Relaxed structures from a DFT study of Mn substituting for Al at the Σ3 (112)[1-10] symmetric tilt grain boundary in CsCl-type RuAl

They can include metastable forms and reference structures, such as a clean host or a free molecule. Learned potentials proposed many of the starting structures, and made any amorphous part.

A slab (Al87MnRu88, net moment 3.3 μB), relaxed in r2SCAN with the first 24 atoms held:
176
Lattice="8.4373 5.1668 0 -8.4373 5.1668 0 0 0 38.54" pbc="T T F"
Al -1.054 2.571 17.3
Al 3.165 2.571 17.3
Al -1.054 7.738 17.3
Al 3.165 7.738 17.3
Ru -5.272 5.135 17.399
Ru -1.054 5.135 17.399
Ru 3.165 5.136 17.399
Ru 7.383 5.135 17.399
Al 1.055 0.956 18.665
Ru -3.163 3.521 18.657
Ru 1.055 3.522 18.657
Ru 5.274 3.521 18.657
Al -3.163 6.123 18.665
Al 1.055 6.123 18.665
Al 5.274 6.123 18.665
Ru 1.055 8.688 18.657
Ru -5.272 5.139 19.915
Ru -1.054 5.139 19.915
Ru 3.165 5.139 19.915
Ru 7.383 5.139 19.915
Al -1.054 2.576 20.02
Al 3.165 2.576 20.02
Al -1.054 7.743 20.02
Al 3.165 7.743 20.02
Al -3.16 2.488 6.5
Al 1.052 2.489 6.501
Ru -7.418 5.078 6.538
Ru -3.165 5.088 6.545
Ru 1.057 5.091 6.545
Ru 5.314 5.076 6.54
Al -3.156 7.646 6.488
Al 1.042 7.649 6.487
Ru -5.277 3.535 7.527
Ru -1.055 3.536 7.548
Ru 3.167 3.535 7.529
Ru -1.057 8.714 7.538
Al -5.295 6.106 7.642
Mn -1.054 6.134 7.609
Al 3.188 6.106 7.642
Al -1.051 0.961 7.665
Ru 1.052 1.723 8.869
Al -3.171 4.287 8.898
Al 1.063 4.288 8.898
Al 5.263 4.297 8.909
Ru -3.17 6.885 8.859
Ru 1.062 6.885 8.858
Ru 5.279 6.887 8.867
Al 1.066 9.465 8.906
Al -1.053 2.612 10.037
Al 3.152 2.624 10.031
Ru -1.054 5.202 10.012
Al -1.053 7.782 10.026
Al 3.18 7.79 10.03
Ru -5.268 5.196 10.061
Ru 3.16 5.197 10.062
Ru 7.383 5.18 10.066
Al 1.056 0.853 11.299
Ru -3.154 3.442 11.287
Ru 1.046 3.442 11.287
Ru 5.272 3.43 11.283
Al -3.159 6.021 11.297
Al 1.052 6.021 11.297
Al 5.275 6.021 11.299
Ru 1.057 8.597 11.282
Ru -1.053 1.727 12.481
Al -5.272 4.317 12.489
Al -1.054 4.314 12.496
Al 3.163 4.317 12.49
Ru -5.273 6.899 12.479
Ru -1.054 6.889 12.475
Ru 3.165 6.898 12.478
Al -1.054 9.478 12.495
Al -3.163 2.566 13.733
Al 1.056 2.566 13.734
Ru -7.382 5.156 13.728
Ru -3.165 5.157 13.728
Ru 1.054 5.157 13.728
Ru 5.272 5.155 13.728
Al -3.162 7.733 13.733
Al 1.055 7.733 13.733
Al -1.056 0.872 14.909
Ru -1.054 3.449 14.923
Ru -5.273 3.45 14.921
Ru 3.164 3.45 14.921
Al -5.276 6.042 14.908
Al -1.056 6.04 14.909
Al 3.163 6.042 14.907
Ru -1.054 8.614 14.921
Al -3.164 4.266 16.14
Al 1.054 4.267 16.14
Al 5.273 4.266 16.141
Al 1.055 9.433 16.141
Ru 1.053 1.68 16.206
Ru -3.165 6.846 16.205
Ru 1.054 6.847 16.206
Ru 5.272 6.847 16.205
Ru 1.054 1.69 21.119
Ru -3.165 6.856 21.119
Ru 1.054 6.856 21.119
Ru 5.273 6.856 21.119
Al -3.164 4.277 21.177
Al 1.054 4.277 21.177
Al 5.273 4.277 21.177
Al 1.054 9.444 21.177
Al -1.056 0.877 22.4
Ru -5.273 3.458 22.395
Ru -1.055 3.458 22.395
Ru 3.164 3.458 22.395
Al -5.275 6.044 22.4
Al -1.056 6.044 22.4
Al 3.163 6.044 22.4
Ru -1.055 8.624 22.395
Al -3.164 2.584 23.592
Al 1.055 2.584 23.592
Ru -7.383 5.172 23.595
Ru -3.164 5.172 23.595
Ru 1.054 5.172 23.595
Ru 5.273 5.172 23.595
Al -3.164 7.751 23.592
Al 1.055 7.751 23.592
Ru -1.054 1.735 24.824
Al -5.273 4.318 24.824
Al -1.054 4.318 24.824
Al 3.164 4.318 24.824
Ru -5.272 6.902 24.824
Ru -1.054 6.902 24.824
Ru 3.165 6.902 24.824
Al -1.054 9.485 24.824
Al 1.056 0.861 26.032
Ru -3.163 3.444 26.049
Ru 1.056 3.444 26.049
Ru 5.274 3.444 26.049
Al -3.163 6.028 26.032
Al 1.056 6.028 26.032
Al 5.275 6.028 26.032
Ru 1.056 8.61 26.049
Al -1.053 2.589 27.251
Al 3.165 2.589 27.25
Ru -5.272 5.167 27.255
Ru -1.053 5.167 27.255
Ru 3.165 5.167 27.255
Ru 7.384 5.167 27.255
Al -1.053 7.756 27.25
Al 3.165 7.756 27.25
Ru 1.056 1.743 28.466
Al -3.162 4.339 28.51
Al 1.056 4.338 28.51
Al 5.275 4.339 28.51
Ru -3.163 6.909 28.466
Ru 1.056 6.909 28.466
Ru 5.274 6.909 28.466
Al 1.056 9.505 28.51
Al -1.054 0.859 29.638
Al -5.272 6.027 29.639
Al -1.054 6.026 29.638
Al 3.165 6.027 29.639
Ru -5.272 3.455 29.677
Ru -1.053 3.453 29.677
Ru 3.165 3.454 29.677
Ru -1.053 8.62 29.677
Al -3.163 2.676 30.885
Al 1.057 2.675 30.885
Al -3.163 7.842 30.885
Al 1.057 7.842 30.885
Ru -7.383 5.277 31.017
Ru -3.164 5.277 31.017
Ru 1.054 5.277 31.017
Ru 5.273 5.277 31.017
Ru -1.053 1.643 32.009
Al -5.274 4.206 32.041
Al -1.056 4.205 32.042
Al 3.163 4.206 32.041
Ru -5.272 6.811 32.01
Ru -1.053 6.81 32.009
Ru 3.166 6.811 32.01
Al -1.056 9.372 32.042

A slab (Al87MnRu88, net moment 3.2 μB), relaxed in r2SCAN with the first 24 atoms held:
176
Lattice="8.4373 5.1668 0 -8.4373 5.1668 0 0 0 38.54" pbc="T T F"
Al -1.054 2.571 17.3
Al 3.165 2.571 17.3
Al -1.054 7.738 17.3
Al 3.165 7.738 17.3
Ru -5.272 5.135 17.399
Ru -1.054 5.135 17.399
Ru 3.165 5.136 17.399
Ru 7.383 5.135 17.399
Al 1.055 0.956 18.665
Ru -3.163 3.521 18.657
Ru 1.055 3.522 18.657
Ru 5.274 3.521 18.657
Al -3.163 6.123 18.665
Al 1.055 6.123 18.665
Al 5.274 6.123 18.665
Ru 1.055 8.688 18.657
Ru -5.272 5.139 19.915
Ru -1.054 5.139 19.915
Ru 3.165 5.139 19.915
Ru 7.383 5.139 19.915
Al -1.054 2.576 20.02
Al 3.165 2.576 20.02
Al -1.054 7.743 20.02
Al 3.165 7.743 20.02
Al -3.165 2.476 6.499
Al 1.054 2.476 6.499
Ru -7.38 5.081 6.529
Ru -3.161 5.081 6.529
Ru 1.057 5.081 6.529
Ru 5.276 5.081 6.529
Al -3.165 7.643 6.499
Al 1.054 7.643 6.499
Ru -5.274 3.548 7.521
Ru -1.055 3.548 7.521
Ru 3.163 3.548 7.521
Ru -1.055 8.715 7.521
Al -1.052 0.948 7.648
Al -5.271 6.114 7.648
Al -1.052 6.115 7.648
Al 3.166 6.114 7.648
Ru 1.056 1.721 8.864
Al -3.163 4.294 8.901
Al 1.055 4.294 8.901
Al 5.274 4.294 8.901
Ru -3.162 6.888 8.864
Ru 1.056 6.888 8.864
Ru 5.275 6.888 8.864
Al 1.056 9.461 8.901
Al -1.053 2.615 10.022
Al 3.166 2.615 10.022
Al -1.053 7.782 10.022
Al 3.166 7.782 10.022
Ru -5.272 5.185 10.065
Ru -1.054 5.185 10.065
Ru 3.165 5.185 10.065
Ru 7.383 5.185 10.065
Al 1.056 0.852 11.297
Ru -3.163 3.432 11.286
Ru 1.055 3.432 11.286
Ru 5.274 3.432 11.286
Al -3.163 6.018 11.297
Al 1.056 6.019 11.297
Al 5.275 6.019 11.297
Ru 1.055 8.599 11.286
Ru -1.053 1.729 12.478
Al -5.273 4.315 12.492
Al -1.054 4.315 12.492
Al 3.164 4.315 12.492
Ru -5.272 6.896 12.478
Ru -1.054 6.896 12.478
Ru 3.165 6.896 12.478
Al -1.054 9.481 12.492
Al -3.163 2.566 13.734
Al 1.056 2.566 13.734
Ru -7.383 5.157 13.729
Ru -3.164 5.157 13.729
Ru 1.054 5.157 13.729
Ru 5.273 5.157 13.729
Al -3.163 7.733 13.734
Al 1.056 7.733 13.734
Al -1.056 0.874 14.909
Ru -5.273 3.45 14.921
Ru -1.054 3.45 14.921
Ru 3.164 3.45 14.921
Al -5.275 6.041 14.909
Al -1.056 6.041 14.908
Al 3.162 6.041 14.908
Ru -1.054 8.617 14.921
Al -3.164 4.267 16.141
Al 1.054 4.267 16.141
Al 5.273 4.267 16.141
Al 1.055 9.434 16.141
Ru 1.054 1.68 16.205
Ru -3.165 6.847 16.205
Ru 1.054 6.847 16.205
Ru 5.272 6.847 16.205
Ru 1.054 1.689 21.118
Ru -3.165 6.856 21.119
Ru 1.054 6.856 21.119
Ru 5.272 6.855 21.118
Al -3.165 4.276 21.177
Al 1.055 4.276 21.177
Al 5.273 4.276 21.178
Al 1.054 9.443 21.177
Al -1.057 0.875 22.401
Ru -5.274 3.456 22.396
Ru -1.054 3.455 22.391
Ru 3.164 3.456 22.396
Al -5.276 6.042 22.4
Al -1.056 6.042 22.401
Al 3.163 6.042 22.4
Ru -1.055 8.623 22.398
Al -3.161 2.582 23.59
Al 1.053 2.582 23.591
Ru -7.384 5.169 23.595
Ru -3.167 5.171 23.594
Ru 1.056 5.171 23.595
Ru 5.273 5.169 23.596
Al -3.164 7.749 23.593
Al 1.055 7.749 23.593
Ru -1.054 1.728 24.825
Al -5.273 4.316 24.824
Al -1.055 4.309 24.808
Al 3.164 4.316 24.824
Ru -5.275 6.899 24.823
Ru -1.054 6.898 24.825
Ru 3.168 6.899 24.823
Al -1.055 9.482 24.83
Al 1.051 0.858 26.038
Ru -3.162 3.439 26.046
Ru 1.055 3.44 26.046
Al -3.169 6.028 26.034
Al 1.062 6.029 26.034
Al 5.279 6.024 26.037
Ru 5.274 3.442 26.051
Ru 1.055 8.609 26.051
Al -1.053 2.576 27.249
Ru -1.054 5.157 27.224
Al 3.164 2.588 27.252
Ru -5.275 5.167 27.253
Ru 3.168 5.167 27.253
Ru 7.384 5.152 27.275
Al -1.053 7.752 27.254
Al 3.166 7.755 27.251
Ru 1.053 1.739 28.474
Al -3.158 4.342 28.498
Al 1.051 4.343 28.498
Al 5.276 4.334 28.518
Ru -3.158 6.92 28.473
Ru 1.051 6.921 28.473
Ru 5.277 6.906 28.474
Al 1.055 9.502 28.518
Al -5.259 6.036 29.621
Al -1.054 5.984 29.564
Al 3.151 6.036 29.62
Al -1.054 0.845 29.652
Ru -1.054 3.446 29.672
Ru -5.255 3.467 29.675
Ru 3.147 3.467 29.675
Ru -1.054 8.584 29.756
Al -3.145 2.691 30.878
Al 1.039 2.691 30.879
Al -3.232 7.863 30.909
Al 1.126 7.864 30.91
Ru -7.365 5.292 31.039
Ru -3.146 5.296 31.023
Ru 1.036 5.299 31.024
Ru 5.254 5.293 31.041
Ru -1.054 6.799 31.9
Ru -1.055 1.651 32.012
Ru -5.329 6.771 31.998
Ru 3.223 6.769 31.997
Al -5.227 4.175 32.057
Al -1.056 4.186 32.055
Al 3.116 4.174 32.058
Mn -1.053 9.381 32.129
